Relaxed structures from a DFT study of RuOF adsorbed on Ru(0001) precovered with 3.9 O per nm²

They can include metastable forms and reference structures, such as a clean host or a free molecule. Learned potentials proposed many of the starting structures, and made any amorphous part.

A slab (FO5Ru65), relaxed in rev-vdW-DF2 with the first 32 atoms held:
71
Lattice="10.8425 0 0 -5.4212 9.3898 0 0 0 22.5" pbc="T T F"
Ru 0 1.565 6
Ru 2.711 1.565 6
Ru 5.421 1.565 6
Ru 8.132 1.565 6
Ru -1.355 3.912 6
Ru 1.355 3.912 6
Ru 4.066 3.912 6
Ru 6.777 3.912 6
Ru -2.711 6.26 6
Ru 0 6.26 6
Ru 2.711 6.26 6
Ru 5.421 6.26 6
Ru -4.066 8.607 6
Ru -1.355 8.607 6
Ru 1.355 8.607 6
Ru 4.066 8.607 6
Ru 1.355 0.783 8.138
Ru 4.066 0.783 8.138
Ru 6.777 0.783 8.138
Ru 9.487 0.783 8.138
Ru 0 3.13 8.138
Ru 2.711 3.13 8.138
Ru 5.421 3.13 8.138
Ru 8.132 3.13 8.138
Ru -1.355 5.477 8.138
Ru 1.355 5.477 8.138
Ru 4.066 5.477 8.138
Ru 6.777 5.477 8.138
Ru -2.711 7.825 8.138
Ru 0 7.825 8.138
Ru 2.711 7.825 8.138
Ru 5.421 7.825 8.138
Ru 8.136 1.558 10.246
Ru 0.009 6.261 10.245
Ru -0.007 1.537 10.284
Ru 2.721 1.558 10.255
Ru 5.419 1.553 10.321
Ru -1.379 3.914 10.277
Ru 1.379 3.924 10.279
Ru 4.05 3.914 10.27
Ru 6.795 3.91 10.28
Ru -2.689 6.256 10.256
Ru 2.692 6.251 10.251
Ru 5.43 6.263 10.274
Ru -4.084 8.609 10.293
Ru -1.337 8.62 10.27
Ru 1.337 8.621 10.305
Ru 4.091 8.609 10.294
Ru 0.001 3.126 12.294
Ru 3.926 5.419 12.349
Ru 2.7 7.808 12.305
Ru 9.562 0.738 12.391
Ru 1.261 0.77 12.385
Ru 4.112 0.769 12.444
Ru 6.739 0.753 12.39
Ru 2.683 3.198 12.376
Ru 5.408 3.165 12.369
Ru 8.146 3.198 12.385
Ru -1.407 5.404 12.377
Ru 1.428 5.423 12.378
Ru 6.931 5.426 12.365
Ru -2.729 7.804 12.37
Ru 0.026 7.871 12.448
Ru 5.43 7.888 12.467
O 8.154 1.562 13.541
O 2.634 1.618 13.559
O 0.024 6.159 13.553
O -1.436 8.552 13.665
Ru 5.412 5.724 14.174
O 5.371 7.541 14.407
F 5.42 3.707 14.526

A slab (FO5Ru65), relaxed in rev-vdW-DF2 with the first 32 atoms held:
71
Lattice="10.8425 0 0 -5.4212 9.3898 0 0 0 22.5" pbc="T T F"
Ru 0 1.565 6
Ru 2.711 1.565 6
Ru 5.421 1.565 6
Ru 8.132 1.565 6
Ru -1.355 3.912 6
Ru 1.355 3.912 6
Ru 4.066 3.912 6
Ru 6.777 3.912 6
Ru -2.711 6.26 6
Ru 0 6.26 6
Ru 2.711 6.26 6
Ru 5.421 6.26 6
Ru -4.066 8.607 6
Ru -1.355 8.607 6
Ru 1.355 8.607 6
Ru 4.066 8.607 6
Ru 1.355 0.783 8.138
Ru 4.066 0.783 8.138
Ru 6.777 0.783 8.138
Ru 9.487 0.783 8.138
Ru 0 3.13 8.138
Ru 2.711 3.13 8.138
Ru 5.421 3.13 8.138
Ru 8.132 3.13 8.138
Ru -1.355 5.477 8.138
Ru 1.355 5.477 8.138
Ru 4.066 5.477 8.138
Ru 6.777 5.477 8.138
Ru -2.711 7.825 8.138
Ru 0 7.825 8.138
Ru 2.711 7.825 8.138
Ru 5.421 7.825 8.138
Ru 0.008 1.571 10.247
Ru -2.702 6.257 10.245
Ru 2.722 1.547 10.275
Ru 5.421 1.554 10.27
Ru 8.131 1.551 10.284
Ru -1.331 3.921 10.308
Ru 1.35 3.92 10.309
Ru 4.071 3.929 10.261
Ru 6.78 3.936 10.257
Ru 0.008 6.239 10.269
Ru 5.425 6.236 10.275
Ru 2.713 6.251 10.252
Ru -4.046 8.622 10.278
Ru -1.358 8.604 10.281
Ru 1.366 8.604 10.283
Ru 4.047 8.627 10.282
Ru 8.123 3.137 12.319
Ru 5.418 7.83 12.291
Ru 1.382 0.724 12.374
Ru 4.001 0.728 12.435
Ru 6.833 0.739 12.384
Ru 9.39 0.752 12.395
Ru 2.792 3.102 12.383
Ru 0.001 3.179 12.392
Ru 5.458 3.277 12.357
Ru -1.324 5.437 12.443
Ru 1.355 5.43 12.446
Ru 4.152 5.456 12.376
Ru 6.722 5.477 12.376
Ru -2.747 7.914 12.373
Ru 0.005 7.872 12.382
Ru 2.734 7.933 12.392
O -0.022 1.553 13.535
O -2.779 6.311 13.566
O 0.017 6.346 13.644
O 2.816 6.311 13.557
O 3.559 1.917 13.983
Ru 5.477 1.903 14.246
F 6.735 2.069 15.623

A slab (FO5Ru65), relaxed in rev-vdW-DF2 with the first 32 atoms held:
71
Lattice="10.8425 0 0 -5.4212 9.3898 0 0 0 22.5" pbc="T T F"
Ru 0 1.565 6
Ru 2.711 1.565 6
Ru 5.421 1.565 6
Ru 8.132 1.565 6
Ru -1.355 3.912 6
Ru 1.355 3.912 6
Ru 4.066 3.912 6
Ru 6.777 3.912 6
Ru -2.711 6.26 6
Ru 0 6.26 6
Ru 2.711 6.26 6
Ru 5.421 6.26 6
Ru -4.066 8.607 6
Ru -1.355 8.607 6
Ru 1.355 8.607 6
Ru 4.066 8.607 6
Ru 1.355 0.783 8.138
Ru 4.066 0.783 8.138
Ru 6.777 0.783 8.138
Ru 9.487 0.783 8.138
Ru 0 3.13 8.138
Ru 2.711 3.13 8.138
Ru 5.421 3.13 8.138
Ru 8.132 3.13 8.138
Ru -1.355 5.477 8.138
Ru 1.355 5.477 8.138
Ru 4.066 5.477 8.138
Ru 6.777 5.477 8.138
Ru -2.711 7.825 8.138
Ru 0 7.825 8.138
Ru 2.711 7.825 8.138
Ru 5.421 7.825 8.138
Ru 8.146 1.56 10.241
Ru 4.074 3.936 10.242
Ru 5.422 6.265 10.242
Ru -1.343 8.601 10.247
Ru 5.422 1.549 10.275
Ru -0.01 1.556 10.283
Ru 2.72 1.56 10.294
Ru -1.375 3.915 10.26
Ru 1.365 3.907 10.279
Ru 6.792 3.911 10.297
Ru -2.709 6.249 10.308
Ru 2.713 6.223 10.292
Ru 0.018 6.257 10.251
Ru -4.077 8.59 10.284
Ru 1.329 8.615 10.298
Ru 4.09 8.607 10.284
Ru 5.356 3.09 12.303
Ru 2.685 7.815 12.304
Ru 1.317 0.746 12.392
Ru 9.527 0.714 12.382
Ru 4.101 0.838 12.383
Ru 6.747 0.769 12.369
Ru -0.024 3.119 12.38
Ru 2.799 3.131 12.41
Ru 8.138 3.215 12.396
Ru -1.417 5.405 12.396
Ru 3.991 5.443 12.385
Ru 6.861 5.433 12.396
Ru 1.427 5.451 12.406
Ru -2.742 7.827 12.371
Ru 0.037 7.864 12.436
Ru 5.411 7.892 12.384
O 8.142 1.568 13.544
O 5.43 6.245 13.525
O -0.002 6.184 13.566
O -1.421 8.661 13.595
Ru 1.341 2.803 14.327
O 1.293 0.999 14.357
F 1.384 4.11 15.648

A slab (FO5Ru65), relaxed in rev-vdW-DF2 with the first 32 atoms held:
71
Lattice="10.8425 0 0 -5.4212 9.3898 0 0 0 22.5" pbc="T T F"
Ru 0 1.565 6
Ru 2.711 1.565 6
Ru 5.421 1.565 6
Ru 8.132 1.565 6
Ru -1.355 3.912 6
Ru 1.355 3.912 6
Ru 4.066 3.912 6
Ru 6.777 3.912 6
Ru -2.711 6.26 6
Ru 0 6.26 6
Ru 2.711 6.26 6
Ru 5.421 6.26 6
Ru -4.066 8.607 6
Ru -1.355 8.607 6
Ru 1.355 8.607 6
Ru 4.066 8.607 6
Ru 1.355 0.783 8.138
Ru 4.066 0.783 8.138
Ru 6.777 0.783 8.138
Ru 9.487 0.783 8.138
Ru 0 3.13 8.138
Ru 2.711 3.13 8.138
Ru 5.421 3.13 8.138
Ru 8.132 3.13 8.138
Ru -1.355 5.477 8.138
Ru 1.355 5.477 8.138
Ru 4.066 5.477 8.138
Ru 6.777 5.477 8.138
Ru -2.711 7.825 8.138
Ru 0 7.825 8.138
Ru 2.711 7.825 8.138
Ru 5.421 7.825 8.138
Ru 0.004 1.556 10.242
Ru 4.063 3.932 10.245
Ru -2.704 6.261 10.244
Ru 2.724 6.268 10.245
Ru 1.373 8.585 10.232
Ru 2.714 1.545 10.287
Ru 8.146 1.547 10.283
Ru 5.433 1.557 10.29
Ru -1.35 3.913 10.315
Ru 1.335 3.906 10.293
Ru 6.768 3.932 10.271
Ru -0.009 6.239 10.303
Ru 5.429 6.233 10.277
Ru -4.035 8.618 10.29
Ru -1.368 8.615 10.296
Ru 4.041 8.617 10.286
Ru 2.724 3.126 12.299
Ru 5.403 7.821 12.298
Ru 1.417 0.721 12.39
Ru 6.896 0.706 12.392
Ru 9.467 0.749 12.377
Ru 8.076 3.088 12.361
Ru -0.006 3.211 12.397
Ru 5.4 3.284 12.352
Ru -1.265 5.442 12.402
Ru 1.288 5.401 12.392
Ru 4.151 5.437 12.375
Ru 6.708 5.471 12.384
Ru -0.014 7.816 12.364
Ru -2.707 7.908 12.393
Ru 2.738 7.856 12.441
Ru 3.996 0.771 12.473
O 0.024 1.569 13.544
O -2.698 6.264 13.532
O 2.734 6.139 13.554
O 1.28 8.53 13.675
Ru 5.816 1.946 14.203
O 4.239 1.03 14.401
F 7.606 2.873 14.54

A slab (FO5Ru65), relaxed in rev-vdW-DF2 with the first 32 atoms held:
71
Lattice="10.8425 0 0 -5.4212 9.3898 0 0 0 22.5" pbc="T T F"
Ru 0 1.565 6
Ru 2.711 1.565 6
Ru 5.421 1.565 6
Ru 8.132 1.565 6
Ru -1.355 3.912 6
Ru 1.355 3.912 6
Ru 4.066 3.912 6
Ru 6.777 3.912 6
Ru -2.711 6.26 6
Ru 0 6.26 6
Ru 2.711 6.26 6
Ru 5.421 6.26 6
Ru -4.066 8.607 6
Ru -1.355 8.607 6
Ru 1.355 8.607 6
Ru 4.066 8.607 6
Ru 1.355 0.783 8.138
Ru 4.066 0.783 8.138
Ru 6.777 0.783 8.138
Ru 9.487 0.783 8.138
Ru 0 3.13 8.138
Ru 2.711 3.13 8.138
Ru 5.421 3.13 8.138
Ru 8.132 3.13 8.138
Ru -1.355 5.477 8.138
Ru 1.355 5.477 8.138
Ru 4.066 5.477 8.138
Ru 6.777 5.477 8.138
Ru -2.711 7.825 8.138
Ru 0 7.825 8.138
Ru 2.711 7.825 8.138
Ru 5.421 7.825 8.138
Ru 4.062 3.903 10.247
Ru -1.349 8.603 10.243
Ru 4.078 8.601 10.236
Ru 8.153 1.543 10.257
Ru -0.026 1.576 10.275
Ru 2.731 1.584 10.288
Ru 5.405 1.587 10.294
Ru -1.336 3.9 10.258
Ru 1.364 3.898 10.254
Ru 6.775 3.905 10.287
Ru -2.729 6.273 10.271
Ru 0.003 6.273 10.294
Ru 2.697 6.269 10.305
Ru 5.417 6.263 10.282
Ru -4.07 8.583 10.284
Ru 1.351 8.59 10.304
Ru 1.366 0.807 12.295
Ru 6.765 0.824 12.316
Ru 4.069 0.833 12.379
Ru 9.514 0.829 12.383
Ru 8.25 3.025 12.359
Ru -0.062 3.074 12.377
Ru 2.751 3.078 12.445
Ru 5.398 3.086 12.446
Ru -1.43 5.443 12.361
Ru 4.078 5.495 12.371
Ru 1.311 5.56 12.394
Ru 6.806 5.571 12.432
Ru 0.085 7.788 12.405
Ru 2.64 7.766 12.397
Ru 5.496 7.773 12.384
Ru -2.777 7.856 12.372
O -1.334 8.612 13.545
O 4.075 8.578 13.534
O 1.272 3.942 13.556
O 4.083 3.992 13.661
O -2.782 5.398 13.997
Ru 7.17 3.723 14.275
F 6.737 2.529 15.649
